Relaxed structures: amorphous SiO2/HfO2 with an oxide layer of 75% Ti and 25% Sc

Each slab has the added oxide between SiO2 below and HfO2 above. Learned potentials melted, quenched and relaxed it. DFT then relaxed only its middle, for up to 12 steps.

A slab (Hf24O111Sc2Si24Ti6), relaxed in r2SCAN:
167
Lattice="10.5 0 0 0 10.5 0 0 0 29" pbc="T T F"
O 2.996 5.014 5.087
O 5.246 6.572 5.428
O 5.366 3.873 5.488
Si 4.455 5.193 5.79
O 7.318 8.254 6.023
O 0.257 4.085 6.052
O 7.016 1.911 6.227
Si 1.819 4.564 6.155
O 10.146 8.079 6.377
Si 5.887 7.631 6.513
O 3.101 0.407 6.608
Si 5.922 2.995 6.748
O 2.465 3.141 6.676
O 1.563 6.036 6.818
O 4.772 8.794 6.766
Si 8.675 8.676 6.86
O 8.685 10.321 6.909
O 2.119 8.527 7.194
Si 8.118 1.306 7.261
Si 0.922 7.451 7.257
Si 3.418 9.474 7.341
Si 3.167 1.871 7.356
O 9.255 2.443 7.372
O 4.248 5.209 7.448
O 4.739 2.2 7.504
Si 10.026 3.853 7.505
O 6.521 4.073 7.839
O 9.201 5.213 7.905
O 6.17 6.789 7.886
O 8.483 7.932 8.286
Si 5.619 5.339 8.358
O 7.323 1.287 8.675
O 0.644 3.569 8.659
O 2.486 1.594 8.812
Si 9.276 6.598 8.804
O 0.328 7.123 8.751
O 3.622 9.763 8.944
Si 2.798 0.378 9.844
O 9.348 10.276 9.901
Si 7.894 0.522 10.035
O 5.458 5.284 9.963
Si 0.099 4.513 10.132
O 2.886 7.272 10.064
O 9.348 5.704 10.168
O 6.787 9.955 10.512
O 1.405 10.363 10.502
O 1.234 5.465 10.782
Si 1.464 7.115 10.794
O 0.152 8.113 10.83
Si 10.488 9.718 10.948
O 3.679 0.928 11.069
O 10.077 3.373 11.149
O 8.108 1.6 11.2
O 5.264 2.991 11.316
O 7.594 4.122 11.273
Si 6.027 4.411 11.283
Sc 4.232 6.929 11.511
Si 8.629 2.99 11.788
O 5.153 8.525 11.998
Si 6.272 9.664 12.041
Si 4.649 1.696 12.093
O 1.957 7.571 12.332
O 5.691 5.529 12.376
O 10.017 9.989 12.487
O 5.722 0.6 12.614
O 7.54 9.189 12.935
O 3.469 5.904 13.222
O 3.924 2.355 13.377
O 8.662 2.863 13.396
Si 9 9.364 13.612
Si 2.189 6.763 13.694
O 0.987 5.715 14.077
O 9.521 7.914 14.18
Sc 5.057 5.364 14.33
O 6.302 3.863 14.575
O 2.649 0.55 14.814
Si 3.359 2.009 14.858
O 2.505 7.762 14.928
O 8.849 10.339 14.898
Ti 7.914 3.427 14.958
O 8.661 5.151 15.014
Ti 9.955 6.323 14.973
O 2.129 3.079 15.089
O 5.366 7.024 15.388
O 3.422 5.41 15.894
O 4.478 2.143 16.004
Ti 1.862 4.554 16.037
O 7.362 2.059 16.202
Ti 3.858 7.367 16.195
Ti 2.336 10.11 16.322
Ti 8.708 0.739 16.45
O 9.977 2.015 16.399
O 0.366 5.724 16.468
O 0.757 9.312 16.483
O 3.917 9.173 16.806
Hf 5.732 2.342 17.606
O 2.044 0.746 17.749
O 7.325 10.367 17.675
O 1.708 3.953 17.805
O 6.939 4.155 17.864
O 4.173 7.005 18.048
O 9.741 0.34 18.203
O 4.471 3.868 18.215
O 1.556 7.323 18.208
O 6.683 7.391 18.198
O 9.514 7.369 18.216
Hf 0.318 2.182 18.327
O 9.698 3.915 18.325
O 4.822 0.622 18.366
Hf 0.32 8.96 18.437
Hf 5.689 9.234 18.36
Hf 5.671 5.598 18.568
Hf 0.306 5.678 18.573
O 7.083 2.065 19.322
Hf 8.204 0.363 19.644
Hf 3.153 0.538 19.609
Hf 8.155 3.829 19.607
Hf 3.037 3.834 19.676
Hf 2.938 7.38 19.676
Hf 8.114 7.412 19.701
O 1.855 9.302 19.705
O 1.783 2.187 19.756
O 1.819 5.539 19.92
O 6.979 9.236 19.948
O 7.043 5.584 20.007
O 4.335 9.071 19.968
O 9.54 2.091 20.076
O 9.524 9.121 20.117
O 4.241 2.199 20.236
O 4.336 5.649 20.154
O 9.52 5.699 20.154
O 3.132 0.407 21.792
O 8.383 0.407 21.781
O 3.133 3.885 21.791
O 8.384 3.884 21.783
O 3.146 7.395 21.787
O 8.397 7.395 21.778
O 0.413 0.397 21.988
O 5.661 0.397 21.987
O 0.413 3.89 21.988
O 5.662 3.89 21.987
O 0.424 7.394 21.978
O 5.672 7.394 21.975
Hf 4.545 2.144 22.278
Hf 9.797 2.143 22.271
Hf 4.557 5.643 22.269
Hf 9.809 5.642 22.265
Hf 4.557 9.145 22.271
Hf 9.809 9.144 22.263
Hf 1.887 0.395 23.379
Hf 7.14 0.396 23.37
Hf 1.889 3.89 23.378
Hf 7.14 3.89 23.371
Hf 1.895 7.392 23.372
Hf 7.146 7.393 23.363
O 3.191 5.643 23.742
O 8.441 5.642 23.733
O 3.191 9.146 23.743
O 8.442 9.147 23.732
O 0.739 2.143 23.801
O 3.183 2.146 23.76
O 5.992 2.145 23.8
O 8.434 2.145 23.75
O 0.75 5.646 23.796
O 6.001 5.648 23.791
O 0.749 9.14 23.794
O 6.003 9.141 23.793

A slab (Hf24O111Sc2Si24Ti6), relaxed in r2SCAN:
167
Lattice="10.5 0 0 0 10.5 0 0 0 29" pbc="T T F"
O 10.183 8.895 5.206
O 0.717 1.18 5.429
O 9.416 6.224 5.477
O 10.373 3.712 5.555
O 7.665 4.291 5.827
O 4.187 0.811 5.924
Si 0.645 10.102 5.901
O 5.076 3.48 5.969
Si 9.2 7.764 5.972
O 7.568 8.087 6.026
O 2.51 2.918 6.106
Si 9.216 4.729 6.131
O 2.205 9.547 6.057
Si 0.905 2.618 6.232
O 4.89 8.663 6.379
Si 3.995 2.358 6.498
O 5.842 6.102 6.536
Si 6.223 4.49 6.574
Si 3.746 9.859 6.597
Si 6.169 7.696 6.835
O 10.27 10.38 7.234
O 9.73 7.758 7.507
O 9.373 4.705 7.761
O 0.59 2.769 7.852
O 4.166 2.169 8.118
O 6.368 3.982 8.102
Si 9.988 9.17 8.248
O 3.679 10.112 8.217
O 6.127 0.39 8.399
O 6.428 7.874 8.458
Si 10.389 3.931 8.774
Si 4.596 0.791 8.88
O 0.977 9.071 8.868
O 8.571 9.499 8.925
O 0.936 5.098 9.053
O 2.774 7.118 9.194
Si 7.418 0.048 9.36
Si 6.449 4.198 9.704
O 8.409 1.205 9.8
Si 1.925 8.341 9.935
Si 1.813 6.025 9.979
Si 6.669 8.141 10.038
O 9.712 3.367 10.12
O 7.405 5.444 10.057
O 4.974 4.424 10.305
O 4.373 0.862 10.457
O 6.632 9.698 10.493
O 7.079 3.064 10.671
Si 8.571 2.433 10.804
O 1.033 7.227 10.79
O 8.073 7.668 10.756
O 2.563 4.99 10.915
O 5.447 7.449 10.867
O 2.785 9.294 10.875
Si 8.039 6.181 11.347
Si 3.242 0.239 11.471
Si 3.965 4.617 11.52
O 2.036 1.257 11.588
O 9.363 5.551 11.92
O 8.9 1.998 12.311
Si 5.464 7.019 12.412
O 3.765 3.433 12.597
O 4.394 5.816 12.579
O 6.928 6.226 12.634
O 0.902 4.167 12.925
O 3.929 10.477 12.936
Sc 1.842 2.468 13.105
Si 10.275 5.228 13.257
O 5.258 8.235 13.436
Si 9.37 1.319 13.74
O 9.056 10.212 13.739
O 0.384 6.646 13.777
O 0.411 1.569 14.043
Si 4.122 9.329 14.07
Ti 4.078 4.187 14.351
O 9.214 4.671 14.364
O 2.767 8.556 14.387
O 5.827 4.156 14.496
O 8.136 7.533 14.741
Hf 7.255 5.546 14.835
O 8.584 2.027 14.997
O 3.059 2.677 14.99
O 3.11 5.549 14.968
Ti 9.191 8.948 15.043
Hf 1.75 7.002 15.107
O 4.859 9.771 15.438
O 5.883 6.609 15.652
Sc 6.328 8.447 15.802
Ti 9.32 3.331 16.025
O 0.286 8.8 16.026
O 8.058 9.602 16.3
O 7.952 4.611 16.445
O 0.686 3.549 16.481
Ti 2.192 2.332 16.577
O 1.216 0.805 16.669
O 0.947 6.345 16.724
Ti 0.795 9.753 17.549
O 9.006 2.768 17.756
O 3.268 1.301 17.91
O 2.87 3.698 17.884
O 6.016 8.743 17.867
O 2.591 9.137 17.955
O 6.146 0.764 18.141
Hf 1.176 4.987 18.097
O 5.932 3.526 18.21
O 6.062 5.912 18.235
O 9.724 0.152 18.261
O 2.979 6.117 18.328
Hf 7.773 10.045 18.297
Hf 4.397 10.088 18.342
O 9.612 5.523 18.394
Hf 7.75 4.577 18.502
Ti 4.487 4.744 18.737
O 0.553 8.398 19.079
O 0.804 3.226 19.346
O 8.047 8.366 19.351
Hf 9.723 1.883 19.54
Hf 2.506 7.604 19.532
Hf 2.602 2.18 19.64
Hf 6.109 7.355 19.573
Hf 6.115 2.129 19.658
Hf 9.64 7.068 19.663
O 4.345 8.528 19.737
O 7.907 3.187 19.941
O 4.305 3.357 20.012
O 4.384 0.722 20.084
O 7.888 0.683 20.05
O 1.025 0.829 20.09
O 7.809 5.991 20.12
O 1.008 6.072 20.053
O 4.571 5.959 20.172
O 2.668 1.92 21.742
O 6.168 1.918 21.742
O 9.674 1.922 21.743
O 2.667 7.17 21.74
O 6.171 7.167 21.738
O 9.679 7.172 21.741
O 2.665 4.642 21.938
O 6.167 4.64 21.935
O 9.668 4.643 21.935
O 2.67 9.893 21.941
O 6.168 9.89 21.936
O 9.671 9.893 21.94
Hf 0.919 0.508 22.228
Hf 4.418 0.506 22.227
Hf 7.918 0.505 22.227
Hf 0.917 5.76 22.224
Hf 4.416 5.755 22.22
Hf 7.917 5.755 22.223
Hf 2.664 3.17 23.327
Hf 6.165 3.168 23.327
Hf 9.668 3.172 23.327
Hf 2.669 8.419 23.327
Hf 6.168 8.416 23.325
Hf 9.671 8.421 23.329
O 0.918 1.878 23.7
O 4.416 1.873 23.7
O 7.914 1.873 23.698
O 4.417 4.314 23.748
O 7.916 4.316 23.749
O 0.918 7.126 23.701
O 4.42 7.121 23.694
O 7.919 7.123 23.694
O 0.914 4.32 23.753
O 0.92 9.568 23.757
O 4.42 9.563 23.752
O 7.917 9.565 23.753

A slab (Hf24O111Sc2Si24Ti6), relaxed in r2SCAN:
167
Lattice="10.5 0 0 0 10.5 0 0 0 29" pbc="T T F"
O 1.71 0.561 5.276
O 2.025 3.406 5.404
O 8.828 3.955 5.715
O 2.77 6.049 5.666
O 9.518 6.581 5.656
O 10.242 9.147 5.75
O 4.935 7.755 5.779
O 2.35 8.626 5.784
Si 1.447 2 5.997
O 10.325 1.927 6.12
Si 1.227 9.735 6.119
O 7.623 1.511 6.225
Si 3.375 7.465 6.234
O 7.717 8.217 6.33
Si 2.111 4.739 6.38
Si 9.323 7.994 6.438
Si 8.882 2.516 6.492
Si 9.522 5.212 6.498
Si 6.15 8.318 6.75
O 5.924 9.937 6.843
O 0.576 4.932 6.878
Si 6.875 0.625 7.391
O 2.175 1.933 7.454
O 3.033 4.495 7.675
O 1.116 10.161 7.709
O 8.635 5.38 7.866
O 3.365 7.484 7.86
O 9.944 7.774 7.944
O 8.842 2.826 8.089
O 5.944 7.46 8.13
O 8.086 10.448 8.236
O 5.98 1.523 8.383
Si 1.67 0.915 8.607
Si 8.258 4.146 8.841
Si 4.543 7.228 8.949
O 6.67 3.954 9.065
Si 3.37 4.416 9.227
O 4.237 3.089 9.403
O 2.891 0.304 9.476
Si 5.762 2.686 9.476
O 0.776 1.774 9.63
O 4.282 5.74 9.557
Si 10.05 7.932 9.56
Si 8.197 10.291 9.874
O 2.04 4.102 10.099
O 1.076 7.662 10.065
O 4.573 8.338 10.089
O 9.499 9.362 10.068
O 8.872 4.298 10.38
O 9.084 6.857 10.36
O 8.49 1.265 10.481
O 6.856 9.649 10.573
Si 1.41 2.76 10.796
O 6.067 2.395 11.045
Si 2.985 0.421 11.09
Si 5.408 9.185 11.187
Si 9.481 5.584 11.272
O 2.661 1.976 11.498
O 0.561 5.588 11.493
Si 1.471 6.939 11.496
O 4.494 10.493 11.51
Ti 8.878 2.438 11.799
O 0.148 2.964 11.779
O 3.035 6.653 11.752
O 1.836 10.067 11.814
O 4.801 4.5 12.298
Si 5.643 3.125 12.456
O 5.464 8.193 12.478
Ti 4.578 6.319 12.73
O 0.907 7.786 12.733
O 8.862 5.462 12.765
O 7.198 3.615 12.926
O 8.926 1.422 13.141
O 5.08 2.067 13.483
O 6.458 6.206 13.503
Ti 1.488 9.336 13.466
Si 7.555 5.066 13.644
O 3.186 9.799 14.114
O 10.383 9.94 14.219
O 7.115 10.045 14.218
O 4.023 6.584 14.389
Ti 3.921 0.991 14.489
Sc 6.347 8.276 14.512
Ti 8.563 0.43 14.731
O 2.497 2.026 14.799
O 7.782 4.829 15.272
O 1.543 8.075 15.275
O 7.829 7.451 15.599
O 8.362 1.925 15.748
Hf 3.378 7.591 16.013
Ti 0.183 9.152 15.986
O 4.628 0.749 16.069
O 5.087 8.612 16.108
O 8.904 9.832 16.264
Si 7.839 6.111 16.432
O 1.2 0.007 16.476
Sc 1.977 2.131 16.627
Hf 8.695 3.431 17.006
O 9.126 5.528 17.224
O 0.115 2.843 17.296
O 6.569 6.078 17.519
O 3.582 6.214 17.495
O 3.443 3.334 17.586
O 6.554 3.348 17.62
O 0.076 8.329 17.732
O 3.034 8.725 17.79
Hf 4.776 10.121 17.773
O 6.671 0.443 17.871
O 2.998 0.8 18.03
Hf 4.959 4.529 18.062
Hf 8.437 10.059 18.224
O 10.18 0.453 18.465
Hf 1.449 9.917 18.517
O 8.584 2.991 18.989
O 5.246 8.441 19.046
O 8.279 8.312 19.057
Hf 6.657 2.008 19.321
Hf 3.159 7.224 19.314
Hf 10.435 2.236 19.424
Hf 10.243 7.043 19.368
Hf 6.701 7.094 19.4
Hf 3.244 2.248 19.477
O 1.561 3.278 19.593
O 4.93 0.741 19.728
O 5.015 3.324 19.68
O 1.445 6.003 19.686
O 4.913 5.922 19.771
O 1.482 8.443 19.847
O 8.18 0.663 19.935
O 8.514 5.993 19.909
O 1.543 0.798 19.982
O 3.198 1.882 21.509
O 6.698 1.889 21.515
O 10.192 1.886 21.503
O 3.206 7.13 21.505
O 6.713 7.137 21.509
O 10.197 7.132 21.5
O 3.203 4.603 21.705
O 6.702 4.609 21.712
O 10.202 4.603 21.701
O 3.205 9.855 21.697
O 6.703 9.859 21.704
O 10.199 9.858 21.694
Hf 1.451 0.47 21.982
Hf 4.953 0.473 21.995
Hf 8.451 0.477 21.989
Hf 1.452 5.716 21.986
Hf 4.953 5.721 21.994
Hf 8.455 5.725 21.99
Hf 3.199 3.132 23.097
Hf 6.7 3.139 23.101
Hf 10.198 3.133 23.093
Hf 3.204 8.384 23.087
Hf 6.708 8.387 23.093
Hf 10.203 8.385 23.083
O 1.443 1.836 23.458
O 4.946 1.839 23.471
O 8.451 1.844 23.467
O 1.45 4.28 23.521
O 4.947 4.282 23.525
O 8.452 4.287 23.522
O 1.452 7.089 23.453
O 4.958 7.089 23.463
O 8.463 7.093 23.465
O 1.454 9.53 23.508
O 4.953 9.53 23.517
O 8.456 9.537 23.515

A slab (Hf24O111Sc2Si24Ti6), relaxed in r2SCAN:
167
Lattice="10.5 0 0 0 10.5 0 0 0 29" pbc="T T F"
O 8.546 9.016 5.271
O 9.991 1.163 5.468
O 8.214 6.169 5.5
O 1.482 3.083 5.896
O 9.409 3.753 5.913
Si 7.879 7.685 6.034
Si 9.007 10.452 6.022
O 6.736 4.058 6.096
O 7.59 0.715 6.239
O 2.165 5.665 6.179
O 6.249 7.796 6.189
Si 10.462 2.546 6.257
Si 8.198 4.75 6.343
O 4.088 3.887 6.517
O 3.49 7.952 6.483
Si 2.477 4.132 6.664
O 5.176 10.099 6.705
Si 4.969 8.501 6.927
Si 5.566 3.624 7.145
Si 2.273 7.023 7.078
O 0.841 7.789 7.127
Si 6.334 0.602 7.257
O 9.816 9.944 7.347
O 5.664 2.043 7.457
O 8.616 7.689 7.472
O 10.492 2.224 7.839
Si 10.016 8.405 7.848
O 8.33 4.993 7.96
O 2.137 4.033 8.249
O 5.89 4.426 8.544
O 4.992 8.235 8.516
O 6.987 0.029 8.622
O 2.608 6.528 8.603
Si 7.31 4.896 9.224
Si 10.406 1.758 9.342
O 8.795 1.581 9.431
Si 2.317 5.162 9.449
O 10.289 8.075 9.371
O 0.994 0.562 9.608
Si 7.788 0.447 9.935
O 7.005 6.32 9.944
Si 4.617 8.603 10.056
O 3.313 9.663 10.128
O 0.056 2.95 10.427
O 7.954 3.943 10.362
O 3.487 4.623 10.463
O 1.094 5.572 10.454
O 8.87 9.909 10.496
O 6.187 8.723 10.662
Si 1.853 10.224 10.722
Si 9.816 8.66 10.783
O 6.831 0.876 11.143
Si 7.135 7.431 11.11
O 4.07 7.503 11.135
Si 9.21 3.414 11.266
O 8.729 7.617 11.429
O 0.763 9.154 11.389
O 2.175 0.789 11.908
Si 0.742 5.275 12.031
Si 3.466 4.386 12.082
O 9.76 4.659 12.132
O 8.795 2.248 12.298
O 1.907 4.233 12.537
O 6.338 6.913 12.48
O 4.503 3.274 12.604
Si 4.665 7.07 12.575
Ti 7.644 0.915 12.79
O 3.977 5.683 12.91
O 0.663 6.592 12.983
O 8.029 9.618 13.117
Si 2.158 0.575 13.497
O 6.154 1.225 13.752
O 4.601 7.921 13.938
O 2.646 9.607 13.908
Ti 4.964 2.421 14.179
O 3.342 1.553 14.263
O 0.985 1.127 14.458
O 8.55 6.67 14.479
Ti 10.494 7.12 14.613
Si 8.575 9.698 14.662
O 8.672 0.799 14.789
Sc 6.479 7.453 14.807
O 9.945 8.858 14.856
O 8.724 3.686 15.08
O 1.745 7.176 15.543
Hf 3.245 8.605 15.57
O 7.308 9.158 15.564
Ti 8.505 5.274 15.732
Sc 9.705 2.073 15.909
O 5.45 2.881 15.872
O 6.584 5.87 16.002
Hf 2.378 1.132 16.102
O 10.318 5.845 16.059
O 1.658 9.857 16.339
O 4.233 10.422 16.288
O 5.057 7.939 16.424
O 1.114 2.717 16.517
Hf 5.941 9.659 17.207
O 10.056 0.621 17.518
Hf 1.252 6.376 17.48
Hf 6.472 2.702 17.619
O 8.552 2.834 17.592
O 8.196 5.35 17.65
O 7.081 0.75 17.683
O 2.645 4.758 17.787
O 2.555 8.031 17.768
Ti 6.547 6.248 17.884
O 7.191 8.042 17.993
O 2.297 1.148 18.197
O 10.438 7.83 18.212
Hf 0.938 9.699 18.267
O 5.705 4.475 18.359
Hf 1.261 3.171 18.456
O 0.2 4.945 18.609
O 4.913 1.985 18.764
O 4.771 9.811 18.954
Hf 8.805 1.044 19.148
O 5.03 6.639 19.11
Hf 8.885 4.322 19.298
Hf 3.906 4.814 19.339
Ti 3.721 0.923 19.444
Hf 3.702 8.094 19.402
Hf 8.717 8.224 19.389
O 10.208 2.622 19.578
O 10.038 9.883 19.67
O 7.543 2.78 19.806
O 2.712 3.004 19.85
O 7.887 6.287 19.833
O 2.535 6.353 19.83
O 2.366 9.748 19.842
O 7.612 9.856 19.858
O 3.628 1.074 21.463
O 8.88 1.077 21.472
O 3.627 4.578 21.465
O 8.877 4.58 21.472
O 3.629 8.077 21.463
O 8.879 8.075 21.471
O 1.1 1.081 21.663
O 6.352 1.083 21.663
O 1.099 4.581 21.66
O 6.351 4.583 21.663
O 1.101 8.08 21.662
O 6.353 8.083 21.665
Hf 2.214 2.832 21.948
Hf 2.215 6.331 21.948
Hf 2.216 9.831 21.948
Hf 7.466 2.832 21.955
Hf 7.467 6.332 21.957
Hf 7.468 9.832 21.956
Hf 4.879 1.08 23.048
Hf 4.88 4.581 23.049
Hf 4.88 8.081 23.05
Hf 10.132 1.081 23.055
Hf 10.132 4.58 23.054
Hf 10.132 8.08 23.054
O 3.585 2.829 23.419
O 8.836 2.832 23.428
O 3.587 6.332 23.42
O 8.837 6.333 23.43
O 3.586 9.829 23.421
O 8.838 9.828 23.429
O 0.778 2.832 23.476
O 6.026 2.831 23.476
O 0.779 6.33 23.475
O 6.026 6.331 23.477
O 0.778 9.832 23.475
O 6.026 9.833 23.476

A slab (Hf24O111Sc2Si24Ti6), relaxed in r2SCAN:
167
Lattice="10.5 0 0 0 10.5 0 0 0 29" pbc="T T F"
O 1.194 2.421 5.231
O 9.444 0.815 5.591
O 1.853 4.984 5.614
O 3.773 2.955 5.657
O 1.628 7.661 5.709
Si 2.246 3.444 5.949
O 3.962 6.274 5.935
O 5.391 8.342 5.865
O 7.312 9.922 5.89
O 5.031 0.62 6.005
O 1.341 10.381 6.01
Si 0.433 1.247 6.053
O 9.752 8.802 6.18
Si 2.404 6.354 6.304
O 6.418 5.698 6.436
Si 0.856 8.887 6.448
Si 8.786 10.09 6.443
Si 5.823 9.786 6.479
Si 4.861 2.137 6.564
O 6.269 3.005 6.576
Si 5.295 6.881 6.579
Si 6.443 4.4 7.428
O 2.088 3.343 7.548
O 0.125 1.775 7.557
O 2.34 6.485 7.933
O 1.108 8.76 8.045
O 4.353 1.982 8.115
O 5.719 9.681 8.108
O 8.699 10.322 8.058
O 5.27 7.155 8.181
O 5.158 4.375 8.424
Si 0.986 2.712 8.537
O 7.704 4.504 8.459
Si 1.553 7.498 8.947
Si 5.941 8.342 9.036
Si 4.398 3.179 9.24
O 0.121 3.906 9.184
O 7.602 8.299 9.245
Si 8.936 4.028 9.492
Si 8.532 9.632 9.483
O 0.21 6.871 9.553
O 1.148 1.595 9.776
O 3.059 3.83 9.947
O 2.549 8.223 10.029
O 10.056 9.711 10.059
O 8.35 2.677 10.167
O 5.099 2.471 10.523
O 5.314 8.203 10.517
O 7.696 0.013 10.553
Si 0.439 0.433 10.708
O 9.176 5.073 10.688
O 4.043 0.036 10.843
Si 10.467 6.04 10.92
O 4.17 5.908 11.05
Si 2.942 4.864 11.232
O 1.438 5.455 11.248
Si 2.936 9.346 11.17
O 6.91 6.316 11.309
Ti 7.995 1.507 11.501
Si 5.387 6.877 11.496
O 1.6 10.197 11.523
Si 4.709 1.304 11.616
O 9.922 1.076 11.847
O 9.836 6.904 12.113
O 6.2 1.129 12.284
O 3.368 8.57 12.493
O 3.097 4.219 12.688
Ti 8.069 6.846 12.657
O 3.82 1.763 12.886
O 5.483 7.172 13.085
O 8.136 1.805 13.39
O 8.37 8.492 13.445
Sc 9.785 0.859 13.999
Ti 3.776 3.252 14.037
Ti 4.414 8.554 14.014
O 5.644 9.853 14.075
O 7.824 5.925 14.235
Ti 6.647 0.834 14.259
O 0.048 9.556 14.506
O 5.071 4.405 14.555
Si 9.511 8.312 14.63
O 10.285 6.917 14.782
O 0.726 1.475 15.187
O 5.523 1.823 15.174
O 10.393 3.908 15.207
O 3.006 8.84 15.236
O 2.488 3.506 15.32
Hf 6.082 5.785 15.416
O 8.206 0.356 15.465
O 5.078 7.513 15.451
Si 1.046 2.933 15.806
Hf 9.435 5.468 15.814
O 8.649 8.388 16.039
Sc 1.592 10.142 15.975
O 3.091 1.031 16.251
O 7.581 4.772 16.411
Si 8.651 9.88 16.744
Ti 4.718 1.103 16.821
Hf 3.76 7.883 17.003
O 5.308 9.924 17.079
O 2.571 6.383 17.27
O 10.19 10.112 17.295
O 1.073 3.008 17.447
O 5.311 6.161 17.411
O 10.302 5.644 17.616
O 2.276 9.288 17.625
O 8.899 2.543 17.696
O 5.755 2.604 17.748
Hf 1.92 4.757 18.141
O 7.761 9.859 18.072
Hf 7.485 3.769 18.183
O 7.674 5.917 18.701
O 4.088 0.76 18.906
O 3.473 3.945 18.976
O 4.299 8.345 18.984
Hf 6.017 9.822 19.076
Hf 10.13 2.466 19.278
Hf 5.836 6.324 19.294
Hf 10.071 9.653 19.433
Hf 4.802 2.602 19.528
Hf 9.57 5.986 19.515
Hf 2.741 9.716 19.472
O 9.241 7.915 19.576
O 8.87 4.012 19.736
O 1.319 0.722 19.794
O 9.209 0.886 19.835
O 6.119 4.295 19.834
O 0.918 4.637 19.834
O 6.579 8.061 19.94
O 1.333 8.348 19.923
O 6.364 1.072 19.957
O 5.164 2.722 21.537
O 10.414 2.724 21.535
O 5.163 6.225 21.536
O 10.413 6.225 21.534
O 5.163 9.723 21.535
O 10.413 9.726 21.534
O 2.442 2.716 21.732
O 7.692 2.718 21.732
O 2.442 6.215 21.731
O 7.692 6.216 21.733
O 2.442 9.716 21.731
O 7.691 9.716 21.731
Hf 1.328 0.967 22.02
Hf 6.578 0.966 22.019
Hf 1.329 4.466 22.02
Hf 6.579 4.468 22.021
Hf 1.329 7.967 22.018
Hf 6.579 7.967 22.02
Hf 3.914 2.716 23.122
Hf 9.165 2.717 23.121
Hf 3.914 6.216 23.121
Hf 9.165 6.217 23.119
Hf 3.915 9.715 23.119
Hf 9.165 9.716 23.12
O 2.769 0.966 23.546
O 5.21 0.968 23.492
O 8.02 0.966 23.544
O 10.46 0.971 23.493
O 2.769 4.465 23.546
O 5.209 4.471 23.492
O 8.019 4.466 23.548
O 10.46 4.472 23.49
O 2.769 7.965 23.544
O 5.21 7.971 23.493
O 8.02 7.966 23.545
O 10.46 7.972 23.49
